Relaxed surfaces of Bi4As2S3 (R-3m)

Miller indices refer to the conventional cell with roughly a = 4.1 Å, c = 53.4 Å. A slab's termination, or an adsorbate's site, needn't be the most stable one. Unless it was free, the lattice is the bulk crystal's, which may come from another functional.

A (0001) slab (2 As, 4 Bi and 3 S atoms), relaxed in r2SCAN+rVV10 with the first 4 atoms held:
9
Lattice="4.0522 0 0 -2.0261 3.5093 0 0 0 29.4719" pbc="T T F"
Bi 0 0 12.292
S 0 2.34 13.723
Bi 2.026 1.17 16.421
As 0 0 17.909
S 0 0 7.236
Bi 0 2.34 8.633
S 2.026 1.17 10.497
As 2.026 1.17 20.779
Bi 0 0 22.282
